Relaxed structures from a DFT study of the coincidence interface of tetragonal WSi2(110) with N-terminated TiN(111)

They can include metastable forms and reference structures, such as a clean host or a free molecule. Learned potentials proposed many of the starting structures, and made any amorphous part.

A periodic cell (N36Si52Ti27W26), relaxed in r2SCAN with the first 30 atoms held:
141
Lattice="9.0291 0 0 4.4596 7.8509 0 0.211 0.8546 23.8092" pbc="T T T"
W 7.306 3.543 0.749
Si 9.736 2.141 0.821
Si 7.291 6.327 0.826
Si 7.307 0.946 0.911
Si 4.925 2.153 0.882
Si 5.05 4.814 0.909
Si 9.497 4.807 0.863
W 4.952 7.419 1.118
W 9.587 7.412 1.146
W 2.775 3.607 1.16
Si 2.773 0.898 1.312
Si 11.794 6.147 1.27
Ti 9.008 3.496 21.817
Ti 4.458 6.132 21.835
Ti 7.488 6.1 21.849
Ti 1.488 0.871 21.908
Ti 4.536 0.872 21.946
Ti 7.527 0.857 21.852
Ti 6.018 3.502 21.867
Ti 10.525 6.139 21.86
Ti 3.003 3.52 21.99
N 1.38 2.684 22.895
N 3.004 5.223 22.916
N 7.472 7.735 22.896
N 4.514 7.879 22.925
N 10.48 7.886 22.931
N 4.603 2.68 22.953
N 8.992 5.24 23.002
N 7.53 2.649 23.07
N 6.009 5.255 23.065
Si 6.186 2.884 3.237
Si 8.382 4.162 3.174
Si 6.175 0.266 3.316
W 8.42 1.567 3.293
Si 1.632 2.892 3.311
Si 3.904 4.169 3.321
W 6.144 5.477 3.294
Si 8.404 6.772 3.307
Si 1.649 0.243 3.383
W 3.93 1.571 3.367
W 10.644 5.481 3.372
Si 3.89 6.804 3.356
Si 2.806 0.917 5.595
Si 7.32 0.922 5.562
Si 5.039 2.217 5.598
Si 9.535 2.215 5.573
W 2.772 3.519 5.595
W 7.286 3.525 5.57
Si 5.036 4.837 5.559
Si 9.533 4.831 5.584
Si 7.259 6.126 5.566
Si 11.761 6.128 5.589
W 5 7.448 5.597
W 9.514 7.454 5.594
W 8.427 1.566 7.848
Si 6.175 2.877 7.846
W 6.146 5.484 7.841
Si 8.406 6.802 7.84
Si 10.633 8.099 7.848
W 3.915 1.569 7.862
Si 1.653 2.874 7.862
Si 3.881 4.17 7.853
Si 8.402 4.171 7.855
W 10.659 5.48 7.858
Si 3.88 6.798 7.859
Si 6.12 8.104 7.857
Si 7.301 0.906 10.123
Si 5.035 2.207 10.149
Si 9.554 2.217 10.14
W 7.299 3.509 10.126
Si 5.015 4.831 10.095
Si 11.767 6.128 10.148
Si 7.284 6.159 10.069
W 9.516 7.442 10.107
W 4.988 7.469 10.097
Si 2.795 0.908 10.159
W 2.761 3.516 10.153
Si 9.541 4.829 10.178
W 6.112 5.511 12.197
W 3.952 1.526 12.407
W 8.43 1.528 12.364
Si 6.179 2.855 12.401
Si 3.911 4.183 12.389
Si 8.294 4.268 12.423
W 10.632 5.5 12.449
Si 3.893 6.821 12.376
Si 8.37 6.804 12.402
Si 6.113 8.051 12.413
Si 10.642 8.078 12.375
Si 1.703 2.762 12.513
Si 5.329 4.945 14.342
W 9.356 3.52 14.551
Si 8.187 1.174 14.722
W 3.038 3.614 14.676
Si 4.348 0.887 14.822
Si 10.451 6.12 14.814
N 10.274 7.79 15.54
N 9.131 5.255 15.74
N 4.486 2.443 15.803
N 7.649 2.547 15.755
N 11.863 5.399 15.786
N 1.55 2.587 15.875
N 5.988 5.236 15.882
N 7.577 7.934 15.854
N 4.378 7.96 15.861
Ti 7.546 4.325 16.793
Ti 6.028 7.075 16.815
Ti 4.445 4.334 16.934
Ti 2.946 1.785 17.016
Ti 6.026 1.802 17.007
Ti 8.94 6.955 17.049
Ti 12.063 6.964 17.014
Ti 9.128 1.792 17.102
Ti 10.554 4.349 17.076
N 6.021 3.5 18.136
N 4.476 6.131 18.144
N 7.471 6.106 18.134
N 1.541 0.842 18.222
N 4.537 0.874 18.208
N 7.518 0.885 18.185
N 3.039 3.511 18.24
N 8.993 3.538 18.205
N 10.508 6.137 18.229
Ti 6.017 5.247 19.325
Ti 1.538 2.624 19.441
Ti 4.506 2.617 19.429
Ti 7.516 2.625 19.401
Ti 8.977 5.244 19.381
Ti 2.966 5.251 19.431
Ti 4.453 7.882 19.425
Ti 7.484 7.874 19.416
Ti 10.52 7.862 19.441
N 6.025 1.766 20.632
N 9.028 1.763 20.627
N 4.509 4.371 20.621
N 7.482 4.38 20.612
N 10.515 4.377 20.63
N 5.989 6.969 20.596
N 8.986 6.982 20.619
N 3.023 1.758 20.67
N 12.007 6.986 20.661

A slab (N36Si52Ti27W26), relaxed in r2SCAN with the first 30 atoms held:
141
Lattice="9.0291 0 0 4.4596 7.8509 0 0 0 36.092" pbc="T T F"
Ti 7.527 0.857 12.812
Ti 6.018 3.502 12.827
Ti 9.008 3.496 12.778
Ti 4.458 6.132 12.796
Ti 7.488 6.1 12.81
Ti 10.525 6.139 12.821
Ti 1.488 0.871 12.869
Ti 4.536 0.872 12.906
Ti 3.003 3.52 12.95
N 0.054 0.028 13.886
N 6.021 0.035 13.891
N 4.603 2.68 13.913
N 10.409 2.684 13.856
N 3.004 5.223 13.877
N 7.472 7.735 13.856
N 7.53 2.649 14.03
N 8.992 5.24 13.963
N 6.009 5.255 14.026
W 7.517 4.397 15.519
Si 9.947 2.996 15.591
Si 9.708 5.662 15.632
Si 7.502 7.181 15.595
Si 7.518 1.8 15.681
Si 5.136 3.008 15.651
Si 5.261 5.669 15.679
W 0.704 0.423 15.888
W 5.338 0.416 15.916
W 2.986 4.462 15.93
Si 12.005 7.001 16.04
Si 2.984 1.752 16.082
N 3.014 0.006 6.949
N 1.492 2.623 6.95
N 7.509 2.621 6.948
N 5.985 5.239 6.948
N 8.997 5.24 6.946
N 0.003 0.005 6.951
N 6.024 0.006 6.953
N 4.501 2.623 6.955
N 2.978 5.239 6.954
Ti 2.996 1.746 7.697
Ti 6.004 1.745 7.695
Ti 9.017 1.746 7.687
Ti 4.48 4.363 7.696
Ti 7.492 4.363 7.674
Ti 10.502 4.363 7.689
Ti 5.968 6.982 7.687
Ti 8.979 6.982 7.688
Ti 11.988 6.98 7.696
N 1.523 0.889 9.231
N 4.513 0.888 9.238
N 7.529 0.887 9.225
N 2.999 3.492 9.239
N 6.004 3.499 9.239
N 9.022 3.5 9.233
N 4.487 6.113 9.226
N 7.495 6.12 9.233
N 10.5 6.114 9.228
Ti 3.029 0.015 10.345
Ti 1.51 2.629 10.346
Ti 7.519 2.621 10.326
Ti 5.989 5.25 10.325
Ti 9.019 5.255 10.32
Ti 0.011 0.014 10.355
Ti 6.038 0.016 10.365
Ti 4.509 2.628 10.373
Ti 2.988 5.245 10.367
N 3.016 1.759 11.601
N 6.025 1.76 11.583
N 9.027 1.759 11.564
N 4.503 4.373 11.584
N 7.501 4.371 11.571
N 10.514 4.375 11.572
N 5.985 6.985 11.564
N 8.995 6.986 11.574
N 12.002 6.991 11.6
Si 8.594 5.015 17.941
Si 6.398 3.737 18.008
Si 6.387 1.117 18.087
W 4.142 2.422 18.136
W 8.631 2.419 18.063
Si 10.873 3.745 18.082
Si 4.116 5.022 18.092
W 6.356 6.329 18.064
W 10.857 6.334 18.146
Si 8.617 7.623 18.078
Si 13.131 7.655 18.126
Si 1.861 1.095 18.154
Si 7.532 1.772 20.331
Si 9.748 3.066 20.342
W 7.501 4.375 20.343
Si 5.251 5.689 20.332
Si 7.473 6.977 20.337
W 0.752 0.449 20.368
W 5.265 0.454 20.369
Si 3.019 1.767 20.362
Si 5.255 3.068 20.365
W 2.985 4.368 20.366
Si 9.745 5.682 20.354
Si 11.974 6.978 20.361
Si 1.872 1.098 22.623
Si 6.391 1.098 22.619
W 4.131 2.42 22.633
W 8.639 2.413 22.627
Si 6.393 3.73 22.614
Si 10.896 3.722 22.625
Si 4.101 5.022 22.618
Si 8.615 5.023 22.633
W 6.358 6.334 22.618
W 10.874 6.327 22.635
Si 8.617 7.648 22.618
Si 13.122 7.646 22.63
W 0.747 0.448 24.873
W 5.277 0.437 24.87
Si 3.004 1.74 24.883
Si 7.517 1.756 24.92
Si 5.252 3.054 24.898
Si 9.751 3.057 24.896
W 2.974 4.373 24.914
W 7.514 4.376 24.911
Si 5.245 5.685 24.883
Si 9.768 5.687 24.948
Si 7.487 6.999 24.872
Si 11.988 6.996 24.92
W 4.168 2.383 27.091
W 8.657 2.418 27.139
Si 10.958 3.52 27.146
Si 4.116 5.069 27.117
W 6.314 6.37 27.058
Si 1.851 1.042 27.183
Si 6.391 1.036 27.221
Si 6.375 3.69 27.187
Si 8.534 5.213 27.159
W 10.866 6.335 27.241
Si 8.62 7.71 27.172
Si 13.141 7.712 27.224
W 9.69 4.361 29.069
Si 5.56 5.246 29.128
W 3.247 4.142 29.196
Si 7.558 3.063 29.332
Si 5.279 2.727 29.468
Si 11.18 6.263 29.753

A slab (N36Si52Ti27W26), relaxed in r2SCAN with the first 30 atoms held:
141
Lattice="9.0291 0 0 4.4596 7.8509 0 0 0 34.7901" pbc="T T F"
Ti 9.008 3.496 16.12
Ti 4.458 6.132 16.138
Ti 1.488 0.871 16.211
Ti 4.536 0.872 16.249
Ti 7.527 0.857 16.155
Ti 6.018 3.502 16.17
Ti 7.488 6.1 16.152
Ti 10.525 6.139 16.163
Ti 3.003 3.52 16.293
N 0.054 0.028 17.228
N 6.021 0.035 17.234
N 10.409 2.684 17.198
N 3.004 5.223 17.219
N 7.472 7.735 17.199
N 4.603 2.68 17.255
N 8.992 5.24 17.305
N 7.53 2.649 17.373
N 6.009 5.255 17.368
Si 9.947 2.996 18.933
W 7.517 4.397 18.861
Si 7.502 7.181 18.938
Si 7.518 1.8 19.023
Si 5.136 3.008 18.994
Si 5.261 5.669 19.021
Si 9.708 5.662 18.975
W 0.704 0.423 19.23
W 5.338 0.416 19.258
W 2.986 4.462 19.272
Si 2.984 1.752 19.425
Si 12.005 7.001 19.382
Si 1.998 0.554 6.186
Si 6.015 0.063 6.447
Si 6.501 2.384 6.428
W 5.757 6.077 6.449
Si 3.716 4.27 6.5
W 8.597 1.153 6.726
Si 1.663 2.821 6.798
W 4.112 1.723 6.89
Si 7.747 4.601 6.944
W 10.31 5.354 6.948
Si 12.438 6.643 6.891
Si 8.249 6.991 6.856
Si 5.276 5.121 8.539
W 9.281 3.522 8.835
W 3.099 3.527 8.937
Si 8.149 1.101 9.018
Si 4.395 0.897 9.159
Si 10.43 6.091 9.187
N 10.299 7.768 9.893
N 7.633 2.494 10.036
N 4.514 2.455 10.145
N 1.541 2.631 10.145
N 9.117 5.234 10.123
N 5.983 5.256 10.112
N 11.843 5.374 10.109
N 3.142 0.091 10.17
N 8.954 0.097 10.19
Ti 7.514 4.333 11.078
Ti 6.041 7.078 11.091
Ti 4.458 4.339 11.192
Ti 2.934 1.813 11.293
Ti 6.031 1.808 11.313
Ti 12.069 6.962 11.323
Ti 9.104 1.789 11.399
Ti 10.54 4.342 11.383
Ti 8.945 6.951 11.381
N 6.02 3.506 12.432
N 4.482 6.126 12.443
N 7.461 6.103 12.435
N 1.542 0.851 12.514
N 4.536 0.875 12.526
N 7.521 0.884 12.495
N 3.038 3.512 12.538
N 8.988 3.533 12.508
N 10.513 6.132 12.543
Ti 6.011 5.244 13.614
Ti 3.017 0.029 13.72
Ti 9.026 0.027 13.729
Ti 1.533 2.619 13.748
Ti 4.502 2.619 13.73
Ti 7.523 2.629 13.706
Ti 8.972 5.239 13.694
Ti 11.994 5.245 13.74
Ti 6.068 0.015 13.755
N 6.023 1.769 14.937
N 9.027 1.761 14.929
N 4.508 4.372 14.924
N 7.478 4.379 14.916
N 10.515 4.374 14.935
N 5.99 6.969 14.898
N 8.986 6.984 14.921
N 3.022 1.759 14.971
N 12.009 6.984 14.965
Si 8.591 5.016 21.288
Si 6.385 1.121 21.429
W 8.627 2.421 21.405
Si 6.391 3.736 21.352
Si 10.866 3.744 21.422
Si 4.116 5.024 21.434
W 6.352 6.33 21.406
Si 8.608 7.623 21.419
Si 1.859 1.098 21.496
W 4.138 2.424 21.482
W 10.852 6.334 21.485
Si 13.126 7.656 21.468
W 0.746 0.451 23.704
W 5.259 0.455 23.702
Si 3.004 1.764 23.708
Si 7.519 1.769 23.676
Si 5.254 3.074 23.711
Si 9.748 3.071 23.687
W 2.979 4.373 23.702
W 7.492 4.377 23.674
Si 5.238 5.689 23.678
Si 9.731 5.68 23.696
Si 7.471 6.984 23.685
Si 11.976 6.987 23.702
W 4.122 2.415 25.946
W 8.633 2.413 25.937
W 6.348 6.339 25.937
W 10.86 6.337 25.943
Si 1.866 1.103 25.991
Si 6.381 1.102 25.981
Si 6.379 3.729 25.977
Si 10.885 3.724 25.983
Si 4.096 5.029 25.982
Si 8.604 5.024 25.98
Si 8.601 7.65 25.982
Si 13.114 7.649 25.99
W 0.745 0.45 28.118
W 5.261 0.45 28.115
W 2.976 4.376 28.115
W 7.49 4.376 28.115
Si 3.034 1.782 28.276
Si 7.547 1.782 28.269
Si 5.208 3.048 28.272
Si 9.718 3.045 28.268
Si 5.262 5.706 28.27
Si 9.774 5.705 28.273
Si 7.434 6.97 28.268
Si 11.947 6.97 28.273

A slab (N36Si52Ti27W26, net moment 0.8 μB), relaxed in r2SCAN with the first 30 atoms held:
141
Lattice="9.0291 0 0 4.4596 7.8509 0 0 0 34.7901" pbc="T T F"
Ti 9.008 3.496 16.12
Ti 4.458 6.132 16.138
Ti 1.488 0.871 16.211
Ti 4.536 0.872 16.249
Ti 7.527 0.857 16.155
Ti 6.018 3.502 16.17
Ti 7.488 6.1 16.152
Ti 10.525 6.139 16.163
Ti 3.003 3.52 16.293
N 0.054 0.028 17.228
N 6.021 0.035 17.234
N 10.409 2.684 17.198
N 3.004 5.223 17.219
N 7.472 7.735 17.199
N 4.603 2.68 17.255
N 8.992 5.24 17.305
N 7.53 2.649 17.373
N 6.009 5.255 17.368
Si 9.947 2.996 18.933
W 7.517 4.397 18.861
Si 7.502 7.181 18.938
Si 7.518 1.8 19.023
Si 5.136 3.008 18.994
Si 5.261 5.669 19.021
Si 9.708 5.662 18.975
W 0.704 0.423 19.23
W 5.338 0.416 19.258
W 2.986 4.462 19.272
Si 2.984 1.752 19.425
Si 12.005 7.001 19.382
Si 2.019 0.612 6.122
Si 6.04 0.099 6.476
Si 6.53 2.422 6.454
Si 3.705 4.297 6.477
W 5.771 6.135 6.478
W 8.622 1.168 6.718
Si 1.655 2.858 6.792
Si 8.273 7.034 6.824
W 4.128 1.766 6.9
W 10.325 5.39 6.946
Si 12.451 6.665 6.918
Si 7.751 4.656 6.964
Si 5.252 5.075 8.536
W 9.282 3.522 8.837
W 3.106 3.519 8.924
Si 8.172 1.107 9.01
Si 4.396 0.899 9.164
Si 10.434 6.096 9.192
N 10.297 7.77 9.904
N 7.634 2.493 10.032
N 1.539 2.632 10.145
N 9.119 5.238 10.122
N 5.975 5.25 10.104
N 11.843 5.373 10.115
N 3.14 0.091 10.168
N 8.955 0.097 10.19
N 4.511 2.456 10.155
Ti 7.515 4.332 11.064
Ti 6.041 7.071 11.092
Ti 4.458 4.339 11.202
Ti 2.93 1.814 11.289
Ti 6.033 1.805 11.314
Ti 12.069 6.964 11.322
Ti 9.1 1.786 11.404
Ti 10.54 4.344 11.382
Ti 8.943 6.953 11.382
N 6.021 3.505 12.432
N 4.482 6.125 12.443
N 7.459 6.101 12.432
N 1.541 0.851 12.514
N 4.535 0.875 12.527
N 7.521 0.884 12.496
N 3.035 3.51 12.539
N 8.987 3.533 12.505
N 10.512 6.132 12.544
Ti 6.011 5.243 13.614
Ti 3.015 0.03 13.72
Ti 9.026 0.025 13.729
Ti 1.534 2.619 13.749
Ti 4.5 2.617 13.731
Ti 7.52 2.63 13.706
Ti 8.969 5.238 13.692
Ti 11.992 5.245 13.74
Ti 6.069 0.015 13.755
N 6.022 1.768 14.937
N 9.027 1.762 14.928
N 4.508 4.371 14.924
N 7.477 4.38 14.917
N 10.514 4.374 14.934
N 5.99 6.968 14.898
N 8.985 6.984 14.921
N 3.021 1.758 14.972
N 12.009 6.984 14.966
Si 8.594 5.018 21.289
Si 6.388 1.123 21.428
W 8.63 2.422 21.405
Si 6.394 3.737 21.352
Si 10.868 3.745 21.423
Si 4.119 5.025 21.433
W 6.355 6.331 21.406
Si 8.611 7.625 21.42
Si 1.862 1.099 21.497
W 4.14 2.425 21.481
W 10.854 6.335 21.486
Si 13.128 7.657 21.468
W 0.75 0.452 23.704
W 5.263 0.457 23.702
Si 3.008 1.766 23.709
Si 7.523 1.771 23.676
Si 5.258 3.076 23.71
Si 9.752 3.073 23.686
W 2.983 4.375 23.702
W 7.497 4.379 23.674
Si 5.242 5.69 23.678
Si 9.735 5.682 23.698
Si 7.475 6.986 23.685
Si 11.98 6.989 23.701
W 4.127 2.418 25.946
W 8.638 2.416 25.937
W 6.354 6.342 25.937
W 10.865 6.34 25.943
Si 1.872 1.105 25.99
Si 6.387 1.105 25.981
Si 6.384 3.732 25.977
Si 10.891 3.727 25.983
Si 4.101 5.032 25.981
Si 8.61 5.027 25.98
Si 8.606 7.653 25.982
Si 13.12 7.652 25.991
W 0.752 0.454 28.118
W 5.267 0.454 28.115
W 2.982 4.38 28.115
W 7.496 4.379 28.115
Si 3.04 1.786 28.275
Si 7.553 1.785 28.269
Si 9.724 3.049 28.268
Si 5.214 3.051 28.272
Si 5.268 5.71 28.269
Si 9.78 5.709 28.273
Si 7.44 6.973 28.268
Si 11.953 6.974 28.273
